Relaxed structures: Fm-3m Cu(100) on I4mm BaSrTi2O6(110) [perovskite (100)]

9 cells of Cu(100) on 2 of BaSrTi2O6(110), with [01-1] along [1-10]; the film is strained by +4.7% and +4.2% in the plane and −6.9% along its normal. The learned potential PET-MAD placed the film on the substrate, for up to three pairs of terminations. DFT then relaxed up to 6 Å on each side of the interface, with the rest of the substrate held and the rest of the film rigid, and the same atoms of each slab alone.

The interface (Ba10Cu63O60Sr10Ti20), relaxed in r2SCAN+rVV10:
163
Lattice="5.5627 5.5914 0 -5.6204 5.5914 0 0 0 43.2" pbc="T T F"
Ba -2.823 2.816 6.816
Ba 2.768 2.816 6.816
O -0.051 2.867 6.827
O -2.901 5.625 6.827
O 2.69 5.625 6.827
O -0.08 8.458 6.827
Sr 0 0.008 7.102
Sr -0.028 5.6 7.102
Ti -0.013 2.805 8.724
O -1.475 4.235 8.749
O 4.117 4.235 8.749
Ti -2.827 5.598 8.724
Ti 2.765 5.598 8.724
O -1.474 7.025 8.736
O 4.118 7.025 8.736
Ti -0.042 8.396 8.724
O 1.347 1.451 8.752
O 1.336 4.23 8.768
O 1.318 7.042 8.752
O 1.307 9.822 8.768
Ba -0.02 0.023 10.781
Sr -2.814 2.807 10.777
O -0.078 2.838 10.755
Sr 2.778 2.807 10.777
Ba -0.049 5.615 10.781
O -2.868 5.651 10.754
O 2.723 5.651 10.754
O -0.107 8.43 10.755
O -1.458 1.45 12.705
O 1.331 1.457 12.71
Ti -0.013 2.794 12.71
O -4.268 4.246 12.716
O 1.324 4.246 12.716
O -1.479 4.253 12.71
O 4.112 4.253 12.71
Ti -2.823 5.59 12.71
Ti 2.768 5.59 12.71
O -1.487 7.042 12.705
O 1.302 7.048 12.71
Ti -0.042 8.386 12.71
Sr -0.007 0.007 14.682
Ba -2.834 2.819 14.682
Ba 2.758 2.819 14.682
O -0.063 2.852 14.682
O -2.881 5.64 14.682
Sr -0.036 5.598 14.682
O 2.711 5.64 14.682
O -0.092 8.443 14.682
O -4.268 4.246 16.649
O 1.324 4.246 16.649
O -1.458 1.45 16.659
O 1.331 1.457 16.654
Ti -0.013 2.794 16.654
O -1.479 4.253 16.654
O 4.112 4.253 16.654
Ti -2.823 5.59 16.654
Ti 2.768 5.59 16.654
O -1.487 7.042 16.659
O 1.302 7.048 16.654
Ti -0.042 8.386 16.654
Ba -0.024 0.024 18.626
Sr -2.817 2.803 18.626
O -0.071 2.844 18.626
Sr 2.774 2.803 18.626
O -2.874 5.647 18.626
Ba -0.053 5.615 18.626
O 2.718 5.647 18.626
O -0.099 8.436 18.626
O 1.319 7.08 20.55
O -1.448 1.467 20.611
O 1.333 1.476 20.609
Ti -0.032 2.798 20.576
O -4.26 4.278 20.64
O -1.475 4.263 20.605
O 1.322 4.262 20.611
O 4.11 4.28 20.634
Ti -2.84 5.585 20.564
Ti 2.747 5.59 20.564
O -1.485 7.069 20.554
Ti -0.06 8.357 20.566
Sr -0.022 0.031 22.546
O -0.088 8.358 22.543
Ba -2.836 2.828 22.589
Ba 2.734 2.827 22.577
O -0.066 2.884 22.626
Sr -0.059 5.577 22.616
O -2.787 5.712 22.563
O 2.618 5.718 22.558
O 4.168 4.353 24.344
O -4.297 4.334 24.384
Ti -2.916 5.565 24.438
Ti 2.803 5.562 24.427
Ti -0.084 8.38 24.43
O -1.466 1.467 24.602
O 1.323 1.453 24.583
Ti -0.032 2.772 24.553
O -1.483 4.339 24.598
O 1.354 4.303 24.599
O 1.274 7.134 24.666
O -1.503 7.176 24.667
Cu -1.925 8.243 26.52
Cu 1.781 8.265 26.542
Cu -0.08 10.162 26.54
Cu -1.781 4.462 26.595
Cu 1.686 4.464 26.593
Cu -0.042 6.432 26.572
Cu -3.962 6.611 26.615
Cu 3.817 6.614 26.615
Cu -0.047 2.758 27.105
Cu 3.66 4.595 28.147
Cu -3.767 4.604 28.155
Cu -1.952 6.428 28.198
Cu 1.831 6.429 28.208
Cu -0.078 8.327 28.187
Cu -0.037 0.758 28.369
Cu -2.033 2.747 28.366
Cu 1.944 2.74 28.358
Cu -0.055 4.721 28.373
Cu -0.044 2.74 29.913
Cu -1.947 4.619 29.946
Cu 1.838 4.613 29.944
Cu -3.773 6.436 29.936
Cu 3.646 6.435 29.936
Cu -0.066 6.521 29.931
Cu -1.885 8.329 29.932
Cu 1.734 8.332 29.932
Cu -0.084 10.141 29.934
Cu -0.036 0.871 31.587
Cu -1.909 2.735 31.587
Cu 1.819 2.735 31.587
Cu -3.783 4.599 31.587
Cu -0.055 4.599 31.587
Cu 3.673 4.599 31.587
Cu -1.928 6.463 31.587
Cu 1.799 6.463 31.587
Cu -0.074 8.327 31.587
Cu -0.046 2.736 33.219
Cu -1.92 4.599 33.219
Cu 1.808 4.599 33.219
Cu -3.793 6.463 33.219
Cu -0.065 6.463 33.219
Cu 3.662 6.463 33.219
Cu -1.939 8.327 33.219
Cu 1.789 8.327 33.219
Cu -0.085 10.191 33.219
Cu -0.038 0.871 34.887
Cu -1.912 2.735 34.887
Cu 1.816 2.735 34.887
Cu -3.785 4.599 34.887
Cu -0.057 4.599 34.887
Cu 3.67 4.599 34.887
Cu -1.931 6.463 34.887
Cu 1.797 6.463 34.887
Cu -0.077 8.326 34.887
Cu -0.048 2.735 36.488
Cu -1.922 4.599 36.488
Cu 1.806 4.599 36.488
Cu -3.795 6.462 36.488
Cu -0.068 6.462 36.488
Cu 3.66 6.462 36.488
Cu -1.941 8.326 36.488
Cu 1.787 8.326 36.488
Cu -0.087 10.19 36.488

The strained slab of Fm-3m Cu(100) alone (Cu63), relaxed in r2SCAN+rVV10:
63
Lattice="5.5627 5.5914 0 -5.6204 5.5914 0 0 0 23.04" pbc="T T F"
Cu -0.053 2.771 6.597
Cu -1.928 4.635 6.596
Cu 1.801 4.635 6.597
Cu -3.8 6.498 6.596
Cu -0.073 6.5 6.596
Cu 3.654 6.498 6.596
Cu -1.945 8.363 6.596
Cu 1.779 8.363 6.596
Cu -0.092 10.224 6.596
Cu -0.044 0.906 8.202
Cu -1.919 2.771 8.202
Cu 1.811 2.77 8.202
Cu -3.791 4.635 8.203
Cu -0.064 4.635 8.202
Cu 3.664 4.635 8.204
Cu -1.937 6.499 8.203
Cu 1.791 6.499 8.203
Cu -0.083 8.362 8.205
Cu -0.054 2.771 9.866
Cu -1.927 4.634 9.867
Cu 1.8 4.634 9.867
Cu -3.801 6.499 9.867
Cu -0.073 6.498 9.867
Cu 3.655 6.499 9.867
Cu -1.946 8.362 9.867
Cu 1.782 8.362 9.867
Cu -0.092 10.226 9.867
Cu -0.044 0.907 11.52
Cu -1.917 2.771 11.52
Cu 1.811 2.771 11.52
Cu -3.79 4.635 11.52
Cu -0.063 4.634 11.52
Cu 3.665 4.634 11.52
Cu -1.936 6.498 11.52
Cu 1.791 6.498 11.52
Cu -0.082 8.362 11.52
Cu -0.054 2.771 13.152
Cu -1.928 4.635 13.152
Cu 1.8 4.635 13.152
Cu -3.801 6.499 13.152
Cu -0.073 6.499 13.152
Cu 3.654 6.499 13.152
Cu -1.947 8.363 13.152
Cu 1.781 8.363 13.152
Cu -0.093 10.226 13.152
Cu -0.046 0.907 14.82
Cu -1.92 2.771 14.82
Cu 1.808 2.77 14.82
Cu -3.793 4.634 14.82
Cu -0.065 4.634 14.82
Cu 3.662 4.634 14.82
Cu -1.939 6.498 14.82
Cu 1.789 6.498 14.82
Cu -0.085 8.362 14.82
Cu -0.056 2.77 16.421
Cu -1.93 4.634 16.421
Cu 1.798 4.634 16.421
Cu -3.803 6.498 16.421
Cu -0.076 6.498 16.421
Cu 3.652 6.498 16.421
Cu -1.949 8.362 16.421
Cu 1.779 8.362 16.421
Cu -0.095 10.225 16.421

The interface (Ba10Cu63O60Sr10Ti20), relaxed in r2SCAN+rVV10:
163
Lattice="5.5627 5.5914 0 -5.6204 5.5914 0 0 0 43.2" pbc="T T F"
O 1.283 1.476 6.637
O -1.562 4.243 6.643
O 1.266 4.208 6.625
O 4.03 4.243 6.643
O -1.569 7.025 6.63
O 4.023 7.025 6.63
O 1.254 7.067 6.637
O 1.237 9.8 6.625
Ti 0.057 2.826 6.741
Ti -2.761 5.622 6.743
Ti 2.831 5.622 6.743
Ti 0.028 8.417 6.741
Ba -0.007 0.033 8.544
Sr -2.791 2.828 8.464
Sr 2.8 2.828 8.464
Ba -0.036 5.625 8.544
O -0.091 2.837 8.6
O -2.889 5.633 8.601
O 2.703 5.633 8.601
O -0.119 8.428 8.6
O 1.296 1.448 10.585
Ti 0.034 2.813 10.594
O 1.292 4.233 10.583
O -1.503 4.256 10.573
O 4.089 4.256 10.573
Ti -2.775 5.61 10.594
Ti 2.817 5.61 10.594
O -1.517 7.027 10.567
O 1.267 7.039 10.585
O 4.075 7.027 10.567
Ti 0.005 8.404 10.594
O 1.263 9.825 10.583
Sr -0.007 0.007 12.539
Ba -2.834 2.819 12.539
Ba 2.758 2.819 12.539
O -0.063 2.852 12.539
O -2.881 5.64 12.539
Sr -0.036 5.598 12.539
O 2.711 5.64 12.539
O -0.092 8.443 12.539
O -1.458 1.45 14.516
O 1.331 1.457 14.511
Ti -0.013 2.794 14.511
O -4.268 4.246 14.506
O 1.324 4.246 14.506
O -1.479 4.253 14.511
O 4.112 4.253 14.511
Ti -2.823 5.59 14.511
Ti 2.768 5.59 14.511
O -1.487 7.042 14.516
O 1.302 7.048 14.511
Ti -0.042 8.386 14.511
Ba -0.024 0.024 16.483
Sr -2.817 2.803 16.483
O -0.071 2.844 16.483
Sr 2.774 2.803 16.483
O -2.874 5.647 16.483
Ba -0.053 5.615 16.483
O 2.718 5.647 16.483
O -0.099 8.436 16.483
O -1.458 1.45 18.45
O -1.487 7.042 18.45
O 1.331 1.457 18.455
Ti -0.013 2.794 18.455
O -4.268 4.246 18.46
O 1.324 4.246 18.46
O -1.479 4.253 18.455
O 4.112 4.253 18.455
Ti -2.823 5.59 18.455
Ti 2.768 5.59 18.455
O 1.302 7.048 18.455
Ti -0.042 8.386 18.455
Sr -0.019 0.019 20.402
Ba -2.839 2.824 20.399
O -0.06 2.831 20.419
Ba 2.752 2.825 20.399
O -2.891 5.637 20.418
Sr -0.046 5.609 20.397
O 2.732 5.637 20.419
O -0.089 8.454 20.418
O -1.442 1.435 22.42
O 1.341 1.436 22.419
Ti -0.041 2.819 22.416
O -4.26 4.238 22.421
O -1.467 4.236 22.366
O 1.34 4.23 22.366
O 4.134 4.243 22.42
Ti -2.854 5.619 22.415
Ti 2.743 5.619 22.416
O -1.478 7.034 22.365
O 1.319 7.036 22.366
Ti -0.071 8.417 22.415
Sr -2.844 2.829 24.146
Sr 2.748 2.829 24.148
Ba -0.065 5.627 24.235
Ba -0.034 0.034 24.363
O -0.058 2.893 24.354
O -2.809 5.638 24.355
O 2.67 5.637 24.354
O -0.088 8.371 24.355
Cu -0.047 3.288 26.348
Cu -2.411 5.643 26.347
Cu 2.275 5.626 26.349
Cu -0.088 7.975 26.348
Cu -1.949 1.943 27.041
Cu -3.75 3.734 27.039
Cu 1.851 1.942 27.053
Cu 3.635 3.736 27.051
Cu -0.038 0.045 27.227
Cu -0.068 5.634 27.634
Cu -1.717 3.977 28.281
Cu 1.595 3.982 28.283
Cu -1.728 7.287 28.283
Cu 1.58 7.292 28.281
Cu -0.053 2.031 28.536
Cu -3.672 5.63 28.535
Cu 3.537 5.639 28.535
Cu -0.082 9.24 28.535
Cu -1.968 1.963 30.034
Cu 1.869 1.961 30.03
Cu -3.73 3.715 30.034
Cu 3.617 3.718 30.031
Cu -0.038 0.044 30.062
Cu -0.06 3.845 30.102
Cu -1.858 5.633 30.102
Cu 1.723 5.637 30.102
Cu -0.075 7.426 30.102
Cu -0.048 1.908 31.731
Cu -1.922 3.771 31.731
Cu 1.806 3.771 31.731
Cu -3.795 5.635 31.731
Cu -0.067 5.635 31.731
Cu 3.66 5.635 31.731
Cu -1.941 7.499 31.731
Cu 1.787 7.499 31.731
Cu -0.087 9.363 31.731
Cu -0.04 0.044 33.363
Cu -1.913 1.908 33.363
Cu 1.815 1.908 33.363
Cu -3.786 3.772 33.363
Cu -0.059 3.772 33.363
Cu 3.669 3.772 33.363
Cu -1.932 5.636 33.363
Cu 1.796 5.636 33.363
Cu -0.078 7.499 33.363
Cu -0.051 1.907 35.031
Cu -1.924 3.771 35.031
Cu 1.803 3.771 35.031
Cu -3.798 5.635 35.031
Cu -0.07 5.635 35.031
Cu 3.658 5.635 35.031
Cu -1.943 7.499 35.031
Cu 1.784 7.499 35.031
Cu -0.089 9.363 35.031
Cu -0.042 0.043 36.632
Cu -1.915 1.907 36.632
Cu 1.813 1.907 36.632
Cu -3.789 3.771 36.632
Cu -0.061 3.771 36.632
Cu 3.667 3.771 36.632
Cu -1.934 5.635 36.632
Cu 1.793 5.635 36.632
Cu -0.08 7.499 36.632
